Relaxed structures: R-3m As(0001) on Fm-3m TiN(100)

11 cells of As(0001) on 16 of TiN(100), with [10-10] along [01-3]; the film is strained by +4.7% and +1.4% in the plane and −6.1% along its normal. The learned potential PET-MAD placed the film on the substrate, for up to three pairs of terminations. DFT then relaxed up to 6 Å on each side of the interface, with the rest of the substrate held and the rest of the film rigid, and the same atoms of each slab alone.

The interface (As88N96Ti96), relaxed in r2SCAN+rVV10:
280
Lattice="2.9929 5.9858 0 -17.9574 11.9716 0 0 0 38.4" pbc="T T F"
N 0.001 0 6.806
N -2.991 2.993 6.806
N 0.001 2.992 6.806
N -8.977 5.985 6.806
N -5.984 5.985 6.806
N -2.991 5.985 6.806
N 0.001 5.985 6.806
N -11.97 8.978 6.806
N -8.977 8.978 6.806
N -5.984 8.978 6.806
N -2.991 8.978 6.806
N -14.963 11.971 6.806
N -11.97 11.971 6.806
N -8.977 11.971 6.806
N -14.963 14.964 6.806
N -11.97 14.964 6.806
Ti -1.496 1.494 6.988
Ti -4.489 4.487 6.988
Ti -1.496 4.487 6.988
Ti 1.496 4.487 6.988
Ti -10.475 7.48 6.988
Ti -7.482 7.48 6.988
Ti -4.489 7.48 6.988
Ti -1.496 7.48 6.988
Ti -13.468 10.473 6.988
Ti -10.475 10.473 6.988
Ti -7.482 10.473 6.988
Ti -4.489 10.473 6.988
Ti -16.461 13.466 6.988
Ti -13.468 13.466 6.988
Ti -10.475 13.466 6.988
Ti -13.468 16.459 6.988
N -1.497 1.495 8.969
Ti -2.995 2.991 8.989
Ti -0.002 2.991 8.989
N -4.49 4.488 8.969
N -1.497 4.488 8.969
N 1.496 4.488 8.969
Ti -5.988 5.984 8.989
Ti -2.995 5.984 8.989
Ti -0.002 5.984 8.989
Ti 2.991 5.984 8.989
N -10.475 7.481 8.969
N -7.482 7.481 8.969
N -4.49 7.48 8.969
N -1.497 7.481 8.969
Ti -11.974 8.977 8.989
Ti -8.981 8.977 8.989
Ti -5.988 8.977 8.989
Ti -2.995 8.977 8.989
N -13.468 10.473 8.969
N -10.475 10.473 8.969
N -7.482 10.473 8.969
N -4.49 10.473 8.969
Ti -14.967 11.97 8.989
Ti -11.974 11.97 8.989
Ti -8.981 11.97 8.989
Ti -5.988 11.97 8.989
N -16.461 13.466 8.969
N -13.468 13.466 8.969
N -10.475 13.466 8.969
Ti -14.967 14.962 8.989
Ti -11.974 14.962 8.989
N -13.468 16.459 8.969
Ti -1.499 1.496 11.069
N -2.993 2.992 11.098
N 0 2.992 11.098
Ti -4.492 4.489 11.069
Ti -1.499 4.489 11.069
Ti 1.494 4.489 11.069
N -5.986 5.984 11.098
N -2.993 5.984 11.098
N 0 5.984 11.098
N 2.992 5.984 11.098
Ti -10.478 7.482 11.069
Ti -7.485 7.482 11.069
Ti -4.492 7.482 11.069
Ti -1.499 7.482 11.069
N -11.972 8.977 11.098
N -8.979 8.977 11.098
N -5.986 8.977 11.098
N -2.993 8.977 11.098
Ti -13.471 10.475 11.069
Ti -10.478 10.475 11.069
Ti -7.485 10.475 11.069
Ti -4.492 10.475 11.069
N -14.965 11.97 11.098
N -11.972 11.97 11.098
N -8.979 11.97 11.098
N -5.986 11.97 11.098
Ti -16.464 13.468 11.069
Ti -13.471 13.468 11.069
Ti -10.478 13.468 11.069
N -14.965 14.963 11.098
N -11.972 14.963 11.098
Ti -13.471 16.461 11.069
N -1.498 1.498 13.172
Ti -2.992 2.997 13.205
Ti -0.001 2.993 13.208
N -4.487 4.492 13.171
N -1.495 4.492 13.169
N 1.491 4.49 13.173
Ti -8.98 5.986 13.23
Ti -5.984 5.99 13.216
Ti -2.988 5.986 13.216
Ti -0.004 5.993 13.203
Ti 2.982 5.987 13.212
N -10.478 7.482 13.182
N -7.483 7.483 13.178
N -4.489 7.484 13.177
N -1.496 7.484 13.168
Ti -11.976 8.978 13.226
Ti -8.98 8.976 13.231
Ti -5.987 8.981 13.226
Ti -2.994 8.976 13.212
N -13.472 10.473 13.178
N -10.478 10.474 13.185
N -7.484 10.475 13.182
N -4.488 10.476 13.177
Ti -14.971 11.967 13.219
Ti -11.977 11.971 13.227
Ti -8.98 11.97 13.228
N -16.468 13.467 13.171
N -13.473 13.465 13.171
N -10.478 13.465 13.181
Ti -14.968 14.96 13.211
Ti -11.975 14.962 13.225
N -13.475 16.458 13.169
Ti -1.491 1.498 15.291
N -2.987 3.005 15.324
N 0.002 2.994 15.33
Ti -4.503 4.5 15.29
Ti -1.47 4.49 15.287
Ti 1.487 4.489 15.296
N -8.978 5.991 15.338
N -5.982 5.992 15.325
N -2.99 5.987 15.339
N 0.003 5.995 15.339
N 2.978 5.986 15.32
Ti -10.501 7.487 15.31
Ti -7.455 7.485 15.301
Ti -4.478 7.488 15.303
Ti -1.485 7.489 15.287
N -11.979 8.977 15.336
N -8.982 8.974 15.344
N -5.981 8.987 15.337
N -2.988 8.979 15.318
Ti -13.457 10.47 15.301
Ti -10.485 10.477 15.318
Ti -7.489 10.475 15.31
Ti -4.474 10.471 15.299
N -14.979 11.961 15.328
N -11.98 11.972 15.34
N -8.983 11.964 15.344
Ti -16.478 13.47 15.294
Ti -13.495 13.457 15.288
Ti -10.467 13.451 15.31
N -14.978 14.959 15.307
N -11.982 14.96 15.325
Ti -13.505 16.471 15.282
N -4.51 4.492 17.35
N -1.443 4.501 17.315
Ti -8.973 6.003 17.326
N -1.481 7.502 17.341
Ti -8.977 8.945 17.349
Ti -11.986 14.965 17.304
N -1.521 1.533 17.373
Ti -2.967 3.034 17.373
Ti 0.019 3.008 17.435
N 1.483 4.489 17.399
Ti -5.965 5.994 17.377
Ti -2.989 5.958 17.387
Ti -0.029 6.023 17.444
Ti 2.964 5.984 17.402
N -10.488 7.475 17.42
N -7.464 7.487 17.409
N -4.475 7.488 17.418
Ti -11.983 8.988 17.394
Ti -5.973 9.013 17.381
Ti -2.967 8.965 17.377
N -13.49 10.469 17.413
N -10.489 10.47 17.432
N -7.478 10.47 17.424
N -4.473 10.497 17.407
Ti -15.004 11.927 17.354
Ti -8.983 11.94 17.395
Ti -12.008 12.008 17.376
N -16.473 13.447 17.373
N -13.497 13.463 17.383
N -10.49 13.471 17.424
Ti -14.957 14.936 17.37
N -13.506 16.441 17.379
As -2.514 4.355 19.771
As -0.718 0.482 19.923
As -2.439 8.297 20.004
As -15.352 14.767 20.017
As -5.542 5.968 20.181
As -8.881 7.644 20.248
As -12.068 9.223 20.216
As -5.708 9.675 20.207
As -15.385 11.021 20.155
As -12.26 12.949 20.175
As 0.122 2.764 20.28
As -0.988 6.201 20.274
As -8.946 11.484 20.251
As -4.358 4.139 21.345
As -11.269 15.099 21.345
As -14.575 16.778 21.321
As -7.685 5.79 21.425
As -4.459 7.91 21.426
As -14.4 12.951 21.424
As -7.811 9.601 21.502
As -11.095 11.227 21.497
As -10.982 7.434 21.554
As -2.662 2.304 23.582
As 0.612 4.484 23.57
As -2.94 6.107 23.593
As -6.502 7.735 23.62
As -10.016 9.372 23.647
As -3.247 9.923 23.619
As -13.533 10.998 23.614
As -6.761 11.543 23.631
As -17.069 12.648 23.606
As -10.285 13.184 23.629
As -13.798 14.822 23.628
As -1.656 4.292 24.851
As -5.193 5.925 24.851
As 1.609 6.469 24.851
As -8.73 7.557 24.851
As -1.928 8.101 24.851
As -12.267 9.19 24.851
As -5.465 9.734 24.851
As -15.804 10.822 24.851
As -9.002 11.366 24.851
As -12.539 12.999 24.851
As -16.076 14.631 24.851
As -0.379 2.484 26.973
As -3.916 4.116 26.973
As -7.453 5.749 26.973
As -0.651 6.293 26.973
As -10.99 7.381 26.973
As -4.188 7.925 26.973
As -7.725 9.558 26.973
As -11.262 11.19 26.973
As -14.799 12.823 26.973
As -11.534 15 26.973
As -15.071 16.632 26.973
As -2.642 2.297 28.208
As 0.623 4.474 28.208
As -2.914 6.106 28.208
As -6.451 7.739 28.208
As -9.988 9.371 28.208
As -3.186 9.915 28.208
As -13.525 11.004 28.208
As -6.723 11.548 28.208
As -17.062 12.636 28.208
As -10.26 13.18 28.208
As -13.797 14.813 28.208
As -1.604 4.297 30.369
As -5.141 5.929 30.369
As 1.661 6.473 30.369
As -8.678 7.562 30.369
As -1.876 8.106 30.369
As -12.215 9.194 30.369
As -5.413 9.738 30.369
As -15.753 10.827 30.369
As -8.95 11.371 30.369
As -12.488 13.003 30.369
As -16.025 14.636 30.369
As -0.327 2.479 31.618
As -3.865 4.111 31.618
As -7.402 5.744 31.618
As -0.599 6.288 31.618
As -10.939 7.376 31.618
As -4.137 7.92 31.618
As -7.674 9.553 31.618
As -11.211 11.185 31.618
As -14.748 12.818 31.618
As -11.483 14.995 31.618
As -15.02 16.627 31.618

The strained slab of R-3m As(0001) alone (As88), relaxed in r2SCAN+rVV10:
88
Lattice="2.9929 5.9858 0 -17.9574 11.9716 0 0 0 25.6" pbc="T T F"
As -1.727 4.336 7.054
As -5.262 5.97 7.054
As 1.538 6.514 7.053
As -8.8 7.602 7.054
As -1.998 8.145 7.052
As -12.337 9.233 7.053
As -5.534 9.78 7.053
As -15.874 10.868 7.054
As -9.073 11.41 7.053
As -12.609 13.044 7.054
As -16.146 14.677 7.055
As -0.459 2.518 8.313
As -3.997 4.15 8.313
As -7.532 5.785 8.314
As -0.731 6.327 8.313
As -11.07 7.415 8.313
As -4.267 7.961 8.314
As -7.804 9.593 8.313
As -11.343 11.225 8.313
As -14.879 12.859 8.314
As -11.614 15.035 8.313
As -15.15 16.668 8.313
As -2.67 2.333 10.51
As 0.595 4.51 10.509
As -2.943 6.142 10.509
As -6.479 7.775 10.51
As -10.017 9.407 10.509
As -3.215 9.951 10.51
As -13.554 11.04 10.51
As -6.752 11.584 10.51
As -17.091 12.672 10.51
As -10.289 13.216 10.509
As -13.826 14.849 10.51
As -1.67 4.321 11.743
As -5.207 5.953 11.743
As 1.595 6.497 11.743
As -8.744 7.586 11.743
As -1.942 8.13 11.743
As -12.281 9.218 11.743
As -5.479 9.762 11.743
As -15.818 10.851 11.743
As -9.017 11.395 11.743
As -12.553 13.027 11.743
As -16.091 14.66 11.743
As -0.393 2.512 13.866
As -3.93 4.145 13.866
As -7.467 5.777 13.866
As -0.665 6.322 13.866
As -11.004 7.41 13.866
As -4.202 7.954 13.866
As -7.739 9.586 13.866
As -11.277 11.219 13.866
As -14.813 12.851 13.866
As -11.548 15.028 13.866
As -15.086 16.661 13.866
As -2.656 2.326 15.101
As 0.609 4.502 15.101
As -2.929 6.135 15.101
As -6.466 7.767 15.101
As -10.003 9.4 15.101
As -3.201 9.944 15.101
As -13.54 11.032 15.101
As -6.738 11.576 15.101
As -17.077 12.665 15.101
As -10.275 13.209 15.101
As -13.812 14.841 15.101
As -1.619 4.325 17.261
As -5.156 5.958 17.261
As 1.646 6.502 17.261
As -8.693 7.59 17.261
As -1.891 8.134 17.261
As -12.23 9.223 17.261
As -5.428 9.767 17.261
As -15.767 10.855 17.261
As -8.965 11.399 17.261
As -12.502 13.032 17.261
As -16.039 14.664 17.261
As -0.342 2.507 18.511
As -3.879 4.14 18.511
As -7.416 5.772 18.511
As -0.614 6.317 18.511
As -10.953 7.405 18.511
As -4.151 7.949 18.511
As -7.688 9.582 18.511
As -11.225 11.214 18.511
As -14.762 12.847 18.511
As -11.497 15.023 18.511
As -15.034 16.656 18.511
